Relaxed structures from a DFT study of C on As's site at the As core of the perfect 60° dislocation in GaAs (F-43m)

They can include metastable forms and reference structures, such as a clean host or a free molecule. Learned potentials proposed many of the starting structures, and made any amorphous part.

The defect in the dipole's cell (As287CGa288), relaxed in r2SCAN:
576
Lattice="18.9511 -19.7375 -0.8986 22.6495 19.7375 0.508 0 0 16.0337" pbc="T T T"
As 24.823 -0.431 -0.229
As 23.012 -3.709 0.008
Ga 18.324 -2.88 -0.009
Ga 25.32 -2.869 0.012
Ga 23.182 -6.174 0.138
As 16.084 -3.752 0.078
As 20.65 -16.868 0.211
Ga 23.033 -16.039 0.207
As 23.194 -13.568 0.238
As 25.609 -10.278 0.23
Ga 20.931 -9.459 0.221
As 20.874 -6.995 0.16
As 27.96 -6.92 0.205
Ga 16.262 -6.193 0.218
As 30.34 -3.433 0.189
Ga 16.126 -16.037 0.269
As 16.277 -13.582 0.329
Ga 25.557 -12.772 0.251
Ga 18.583 -12.745 0.267
As 18.625 -10.288 0.267
Ga 27.955 -9.442 0.269
Ga 30.302 -5.991 0.272
As 11.074 -0.669 0.338
Ga 14.067 -9.478 0.387
As 14.006 -7.056 0.388
Ga 11.58 -3.033 0.381
As 11.782 -10.281 0.514
Ga 5.357 -3.037 0.537
Ga 32.883 -2.735 0.496
Ga 9.454 -6.367 0.634
As 7.124 -6.976 0.677
As 9.403 -3.989 0.712
As 40.434 -0.439 0.666
As 33.504 -0.312 0.74
Ga 35.917 0.446 0.696
As 36.462 2.87 0.841
As 5.734 -0.545 1.036
Ga 8.108 0.323 1.039
Ga 1.21 0.43 1.04
Ga 32.138 3.982 1.012
Ga 34.444 7.052 0.963
As 8.824 2.732 1.133
As 29.903 3.117 1.149
As 32.128 6.371 1.064
Ga 29.796 10.347 1.141
As 11.315 5.998 1.248
Ga 27.564 7.092 1.243
Ga 11.349 3.443 1.26
Ga 13.649 6.921 1.325
As 13.659 9.444 1.274
As 27.523 9.51 1.261
Ga 16.003 10.272 1.349
Ga 25.342 13.595 1.32
Ga 25.447 3.751 1.415
As 18.405 6.151 1.407
As 25.317 6.196 1.356
Ga 20.712 6.984 1.404
As 20.675 9.444 1.377
Ga 22.981 10.285 1.35
As 23.038 12.737 1.381
As 16.067 12.761 1.355
Ga 18.43 13.557 1.399
As 25.601 16.029 1.379
As 14.421 -0.545 1.525
As 16.247 2.832 1.459
As 23.212 2.863 1.506
Ga 18.551 3.684 1.49
As 18.632 16.021 1.462
Ga 21.011 16.86 1.469
As 21.361 -0.44 1.747
Ga 16.655 0.381 1.657
Ga 23.619 0.423 1.731
As 28.276 -0.354 1.774
As 19.51 -3.718 2.018
Ga 21.789 -2.882 1.981
As 26.604 -3.656 2.061
Ga 14.892 -2.929 2.053
Ga 28.951 -2.769 2.121
Ga 30.27 0.909 2.069
Ga 19.542 -16.031 2.222
Ga 22.045 -12.744 2.242
As 22.096 -10.275 2.229
Ga 24.426 -9.458 2.224
As 17.417 -7.014 2.224
As 24.39 -6.979 2.159
Ga 19.697 -6.174 2.155
Ga 26.718 -6.137 2.185
As 17.203 -16.885 2.262
As 19.713 -13.57 2.265
Ga 15.182 -12.729 2.348
As 29.12 -10.321 2.292
Ga 17.484 -9.461 2.276
As 31.479 -6.886 2.307
As 15.199 -10.294 2.377
Ga 12.861 -6.26 2.408
As 12.702 -3.851 2.375
Ga 10.633 -9.514 2.541
Ga 33.858 -6.12 2.455
As 34.022 -3.634 2.508
As 10.607 -7.12 2.602
Ga 36.463 -2.863 2.572
Ga 6.093 -6.189 2.749
As 36.975 -0.43 2.69
Ga 39.36 0.418 2.678
As 6.139 -3.762 2.757
Ga 8.447 -3.111 2.786
Ga 32.573 0.737 2.788
Ga 35.464 3.794 2.865
As 35.539 6.216 2.947
As 2.287 -0.427 3.038
Ga 4.676 0.37 3.031
As 33.171 3.095 2.984
As 9.042 -0.735 3.071
As 5.216 2.819 3.091
Ga 7.655 3.606 3.129
Ga 30.989 7.149 3.083
As 30.948 9.555 3.128
Ga 28.762 3.915 3.169
As 7.762 6.102 3.159
As 28.717 6.322 3.23
Ga 10.139 6.885 3.231
As 12.665 2.704 3.304
Ga 12.489 10.318 3.257
Ga 26.396 10.321 3.281
As 26.436 12.752 3.321
Ga 13.137 0.232 3.418
As 26.599 2.919 3.425
Ga 14.983 3.635 3.42
As 14.879 6.122 3.353
As 21.883 6.16 3.414
Ga 17.206 6.967 3.397
Ga 24.163 7.012 3.364
As 17.184 9.445 3.362
As 24.116 9.46 3.35
Ga 19.515 10.266 3.38
As 19.582 12.732 3.399
Ga 21.916 13.566 3.391
As 22.148 16.022 3.446
Ga 24.508 16.875 3.397
As 19.763 2.857 3.52
Ga 22.038 3.704 3.494
As 17.887 -0.446 3.711
Ga 20.15 0.409 3.708
Ga 27.044 0.501 3.725
As 24.823 -0.431 3.779
As 23.01 -3.709 4.017
Ga 18.316 -2.882 3.995
Ga 25.318 -2.87 4.02
Ga 23.18 -6.175 4.147
As 16.074 -3.754 4.078
As 20.653 -16.873 4.216
Ga 23.04 -16.059 4.203
As 23.197 -13.583 4.24
As 25.609 -10.282 4.238
Ga 20.931 -9.461 4.232
As 20.873 -6.997 4.169
As 27.96 -6.921 4.213
Ga 16.261 -6.193 4.226
As 30.341 -3.433 4.198
Ga 16.126 -16.038 4.28
As 16.276 -13.582 4.34
Ga 25.558 -12.776 4.258
Ga 18.583 -12.747 4.276
As 18.624 -10.289 4.276
Ga 27.955 -9.443 4.277
Ga 30.303 -5.991 4.28
Ga 14.064 -9.476 4.394
As 14.004 -7.054 4.396
Ga 11.628 -3.014 4.416
As 11.125 -0.639 4.379
As 11.78 -10.285 4.523
Ga 32.887 -2.734 4.506
Ga 9.47 -6.364 4.634
As 7.158 -7.04 4.74
As 40.441 -0.44 4.671
Ga 35.919 0.447 4.706
As 9.456 -3.983 4.761
Ga 5.186 -2.872 4.838
As 33.505 -0.31 4.75
As 36.461 2.871 4.851
Ga 32.135 3.988 5.016
Ga 34.442 7.049 4.972
As 5.716 -0.456 5.072
Ga 8.138 0.317 5.059
Ga 1.215 0.427 5.05
As 8.824 2.735 5.143
As 32.123 6.378 5.066
As 29.902 3.118 5.157
Ga 29.813 10.293 5.174
Ga 11.352 3.446 5.27
As 11.316 6 5.256
Ga 13.651 6.922 5.333
Ga 27.562 7.083 5.253
As 13.66 9.446 5.283
As 27.522 9.501 5.269
Ga 25.345 13.583 5.343
Ga 25.446 3.745 5.424
As 18.405 6.152 5.416
As 25.314 6.19 5.365
Ga 20.712 6.983 5.413
As 20.672 9.444 5.387
Ga 16.006 10.273 5.357
Ga 22.977 10.282 5.361
As 23.036 12.737 5.391
As 16.071 12.762 5.363
Ga 18.435 13.557 5.406
As 25.518 16.033 5.424
As 14.44 -0.542 5.544
As 16.25 2.834 5.468
As 23.21 2.86 5.514
Ga 18.552 3.686 5.499
As 18.648 16.021 5.464
Ga 21.034 16.858 5.463
Ga 16.669 0.385 5.671
Ga 23.617 0.42 5.739
As 21.358 -0.441 5.754
As 28.275 -0.355 5.782
As 19.504 -3.718 6.025
Ga 21.784 -2.883 5.989
As 26.603 -3.657 6.069
Ga 14.918 -2.927 6.072
Ga 28.951 -2.769 6.128
Ga 30.27 0.909 6.076
Ga 19.548 -16.036 6.231
Ga 22.051 -12.758 6.25
As 22.098 -10.286 6.236
Ga 24.426 -9.461 6.232
As 17.416 -7.013 6.232
As 24.389 -6.982 6.167
Ga 19.695 -6.174 6.163
Ga 26.717 -6.139 6.192
As 17.207 -16.889 6.269
As 19.715 -13.575 6.272
As 29.121 -10.319 6.301
Ga 17.481 -9.461 6.284
As 31.481 -6.885 6.316
Ga 15.179 -12.726 6.356
As 15.194 -10.29 6.386
Ga 12.866 -6.259 6.42
As 12.733 -3.847 6.406
Ga 33.861 -6.119 6.463
As 34.033 -3.634 6.515
Ga 10.636 -9.515 6.552
As 10.611 -7.118 6.611
Ga 36.48 -2.864 6.579
As 36.981 -0.431 6.697
Ga 39.367 0.413 6.687
Ga 6.079 -6.199 6.771
Ga 8.453 -3.092 6.808
Ga 32.573 0.744 6.797
As 6.152 -3.771 6.866
Ga 35.461 3.795 6.874
As 33.166 3.104 6.993
As 35.536 6.217 6.957
As 9.043 -0.725 7.1
As 2.281 -0.423 7.056
Ga 4.662 0.413 7.083
As 5.214 2.844 7.116
Ga 7.659 3.609 7.145
Ga 30.995 7.128 7.102
Ga 28.761 3.911 7.179
As 7.763 6.104 7.169
As 28.717 6.318 7.241
Ga 10.141 6.886 7.241
As 30.961 9.527 7.16
As 12.665 2.705 7.314
Ga 12.49 10.32 7.266
Ga 26.398 10.31 7.292
As 26.43 12.744 7.342
Ga 13.141 0.234 7.427
As 26.598 2.916 7.435
Ga 14.984 3.635 7.429
As 14.879 6.122 7.362
As 21.883 6.16 7.423
Ga 17.206 6.966 7.407
Ga 24.162 7.01 7.373
As 17.182 9.445 7.371
As 24.116 9.458 7.36
Ga 19.512 10.264 7.391
As 19.581 12.73 7.409
Ga 21.914 13.562 7.406
Ga 24.456 16.881 7.45
As 19.764 2.857 7.529
Ga 22.039 3.704 7.503
As 22.117 16.02 7.471
As 17.895 -0.446 7.724
Ga 20.156 0.409 7.719
Ga 27.043 0.499 7.734
As 24.822 -0.432 7.787
As 23.01 -3.71 8.023
Ga 18.322 -2.881 8.01
Ga 25.318 -2.87 8.027
As 16.08 -3.753 8.102
As 20.654 -16.873 8.232
Ga 23.042 -16.06 8.237
As 25.61 -10.283 8.247
Ga 20.931 -9.462 8.235
As 20.873 -6.998 8.174
As 27.96 -6.921 8.221
Ga 16.263 -6.193 8.237
Ga 23.18 -6.175 8.154
As 30.341 -3.433 8.204
Ga 16.127 -16.039 8.284
As 16.277 -13.583 8.344
As 23.198 -13.584 8.258
Ga 25.559 -12.779 8.271
Ga 18.584 -12.748 8.282
As 18.624 -10.29 8.282
Ga 27.955 -9.443 8.286
Ga 30.303 -5.991 8.288
Ga 14.064 -9.473 8.407
As 14.005 -7.049 8.411
Ga 11.632 -3.015 8.437
As 11.133 -0.639 8.395
As 11.779 -10.28 8.537
Ga 32.887 -2.734 8.509
Ga 9.472 -6.363 8.642
As 40.441 -0.44 8.686
Ga 35.92 0.446 8.712
As 7.158 -7.038 8.756
As 9.458 -3.982 8.776
As 33.507 -0.31 8.754
Ga 5.188 -2.874 8.943
As 36.462 2.87 8.857
Ga 32.135 3.989 9.034
Ga 34.441 7.053 8.984
As 5.717 -0.455 9.096
Ga 8.137 0.322 9.091
Ga 1.216 0.427 9.073
As 32.124 6.379 9.091
As 8.825 2.737 9.158
As 29.902 3.12 9.168
Ga 29.814 10.296 9.19
Ga 11.354 3.446 9.282
As 11.316 6 9.266
Ga 13.651 6.923 9.343
Ga 27.563 7.084 9.263
As 13.66 9.446 9.292
As 27.523 9.502 9.282
Ga 25.447 3.746 9.433
As 18.406 6.152 9.425
As 25.315 6.191 9.374
Ga 20.712 6.983 9.422
As 20.673 9.444 9.396
Ga 16.006 10.273 9.367
Ga 22.978 10.282 9.373
As 23.037 12.737 9.404
As 16.072 12.763 9.373
Ga 18.436 13.557 9.418
Ga 25.346 13.584 9.371
As 25.519 16.034 9.447
As 16.25 2.833 9.478
As 23.211 2.861 9.523
Ga 18.552 3.685 9.508
As 18.648 16.021 9.483
Ga 21.034 16.858 9.499
As 14.442 -0.542 9.552
Ga 16.671 0.384 9.681
Ga 23.619 0.421 9.749
As 21.361 -0.441 9.765
As 28.275 -0.353 9.791
As 19.513 -3.719 10.034
Ga 21.791 -2.883 9.998
As 26.604 -3.655 10.077
Ga 14.903 -2.927 10.09
Ga 28.951 -2.768 10.136
Ga 30.27 0.911 10.083
Ga 19.543 -16.032 10.241
As 22.096 -10.276 10.243
Ga 24.426 -9.458 10.239
As 17.419 -7.015 10.241
As 24.39 -6.979 10.175
Ga 19.698 -6.175 10.171
Ga 26.717 -6.137 10.2
As 17.203 -16.885 10.278
As 19.713 -13.571 10.28
Ga 22.046 -12.745 10.257
As 29.12 -10.321 10.309
Ga 17.485 -9.462 10.291
As 31.479 -6.886 10.324
Ga 15.182 -12.729 10.363
As 15.199 -10.294 10.392
Ga 12.86 -6.249 10.433
As 12.71 -3.837 10.444
Ga 33.858 -6.12 10.471
As 34.023 -3.634 10.522
Ga 10.631 -9.505 10.565
As 10.605 -7.108 10.627
Ga 36.464 -2.863 10.587
As 36.976 -0.431 10.706
Ga 39.361 0.417 10.697
Ga 6.096 -6.184 10.797
Ga 8.444 -3.112 10.833
Ga 32.573 0.737 10.803
Ga 35.464 3.793 10.881
As 6.139 -3.762 10.974
As 33.171 3.094 11.001
As 35.539 6.216 10.964
As 9.029 -0.735 11.119
As 2.287 -0.426 11.075
Ga 4.677 0.367 11.132
As 5.217 2.815 11.143
Ga 30.99 7.152 11.122
Ga 7.657 3.6 11.165
Ga 28.762 3.917 11.19
As 7.763 6.098 11.181
As 30.95 9.557 11.192
As 12.665 2.703 11.324
As 28.718 6.325 11.252
Ga 10.139 6.884 11.25
Ga 12.489 10.318 11.275
Ga 26.399 10.323 11.303
Ga 13.136 0.229 11.432
As 26.6 2.92 11.445
Ga 14.983 3.635 11.438
As 14.879 6.122 11.371
As 21.885 6.161 11.432
Ga 17.207 6.967 11.415
Ga 24.164 7.013 11.382
As 17.184 9.445 11.38
As 24.118 9.461 11.37
Ga 19.515 10.266 11.401
As 19.584 12.732 11.42
As 26.439 12.753 11.362
Ga 21.918 13.566 11.421
As 19.765 2.857 11.538
Ga 22.04 3.705 11.512
As 22.147 16.021 11.497
Ga 24.507 16.875 11.5
As 17.894 -0.446 11.734
Ga 20.156 0.41 11.728
Ga 27.045 0.503 11.743
As 24.824 -0.43 11.796
As 23.012 -3.708 12.033
Ga 18.327 -2.881 12.015
Ga 25.32 -2.869 12.037
As 16.088 -3.756 12.104
As 20.651 -16.868 12.239
Ga 23.034 -16.043 12.234
Ga 20.931 -9.459 12.246
As 20.875 -6.995 12.184
As 27.96 -6.92 12.229
Ga 16.264 -6.196 12.245
Ga 23.182 -6.174 12.163
As 30.34 -3.433 12.213
Ga 16.126 -16.037 12.295
As 23.195 -13.571 12.261
Ga 25.557 -12.772 12.276
Ga 18.583 -12.745 12.291
As 18.625 -10.288 12.291
As 25.609 -10.278 12.254
Ga 27.955 -9.442 12.294
Ga 30.302 -5.991 12.296
As 16.277 -13.582 12.354
Ga 14.067 -9.478 12.41
As 14.007 -7.057 12.414
As 11.121 -0.621 12.408
As 11.782 -10.282 12.541
Ga 11.579 -3.004 12.479
Ga 32.883 -2.735 12.52
Ga 9.447 -6.337 12.646
As 40.435 -0.439 12.693
Ga 35.917 0.446 12.721
As 7.127 -6.964 12.83
As 9.396 -3.962 12.846
As 33.504 -0.312 12.764
As 36.462 2.87 12.866
Ga 32.138 3.982 13.037
Ga 34.444 7.051 12.99
As 5.731 -0.522 13.14
Ga 8.12 0.303 13.119
Ga 1.212 0.429 13.084
As 32.129 6.371 13.092
Ga 5.344 -3.014 13.233
As 8.826 2.721 13.172
As 29.903 3.117 13.175
Ga 29.801 10.36 13.224
Ga 11.348 3.44 13.29
As 11.315 5.997 13.274
Ga 27.566 7.096 13.274
As 13.659 9.444 13.3
As 27.528 9.516 13.292
Ga 25.448 3.752 13.443
As 18.406 6.152 13.434
As 25.319 6.199 13.383
Ga 13.649 6.92 13.351
Ga 20.713 6.984 13.431
As 20.676 9.445 13.406
Ga 16.003 10.272 13.374
Ga 22.981 10.285 13.384
As 23.04 12.737 13.415
As 16.067 12.761 13.38
Ga 18.43 13.557 13.424
Ga 25.345 13.595 13.395
As 16.25 2.833 13.486
As 23.213 2.864 13.532
Ga 18.552 3.686 13.517
As 18.633 16.021 13.485
As 25.592 16.03 13.491
Ga 21.013 16.859 13.493
As 14.436 -0.543 13.56
Ga 16.666 0.384 13.69
As 21.362 -0.439 13.774
As 28.275 -0.354 13.8
Ga 23.62 0.424 13.757
As 19.512 -3.717 14.044
Ga 21.79 -2.881 14.007
As 26.604 -3.655 14.086
Ga 14.916 -2.926 14.086
Ga 28.951 -2.769 14.146
Ga 30.27 0.909 14.094
Ga 19.542 -16.029 14.249
Ga 24.426 -9.457 14.248
As 24.39 -6.979 14.184
Ga 19.698 -6.173 14.18
Ga 26.718 -6.137 14.209
As 17.203 -16.885 14.286
As 19.713 -13.569 14.289
Ga 22.046 -12.744 14.266
As 22.096 -10.275 14.253
As 29.12 -10.319 14.318
Ga 17.484 -9.462 14.301
As 17.419 -7.014 14.25
As 31.479 -6.885 14.332
Ga 15.183 -12.728 14.372
As 15.199 -10.293 14.401
Ga 12.856 -6.27 14.434
As 12.735 -3.859 14.421
Ga 33.858 -6.121 14.48
As 34.022 -3.634 14.532
Ga 10.636 -9.504 14.567
As 10.596 -7.11 14.624
Ga 36.463 -2.863 14.596
As 36.974 -0.431 14.714
Ga 39.359 0.417 14.704
Ga 6.093 -5.792 14.815
Ga 32.573 0.737 14.813
C 6.185 -3.773 14.879
Ga 8.112 -3.216 14.865
Ga 35.464 3.794 14.89
As 33.171 3.095 15.01
As 35.54 6.216 14.972
As 8.955 -0.829 15.119
As 2.287 -0.432 15.075
Ga 4.678 0.418 15.11
As 5.21 2.852 15.136
Ga 30.994 7.136 15.118
Ga 7.656 3.614 15.161
Ga 28.763 3.914 15.196
As 7.762 6.108 15.186
As 30.961 9.536 15.176
As 12.659 2.695 15.33
As 28.719 6.32 15.258
Ga 10.14 6.887 15.257
Ga 12.489 10.319 15.283
Ga 26.432 10.375 15.309
Ga 13.1 0.215 15.429
Ga 14.979 3.628 15.446
As 14.876 6.117 15.378
As 21.894 6.173 15.44
Ga 17.203 6.963 15.423
Ga 24.175 7.035 15.39
As 17.18 9.442 15.388
As 24.145 9.489 15.377
Ga 19.51 10.263 15.408
As 19.575 12.728 15.426
As 26.514 12.817 15.362
Ga 21.907 13.562 15.423
As 19.768 2.862 15.546
As 26.6 2.919 15.452
Ga 22.044 3.713 15.52
As 22.107 16.019 15.49
Ga 24.45 16.862 15.468
As 17.894 -0.444 15.741
Ga 20.156 0.413 15.736
Ga 27.044 0.501 15.751
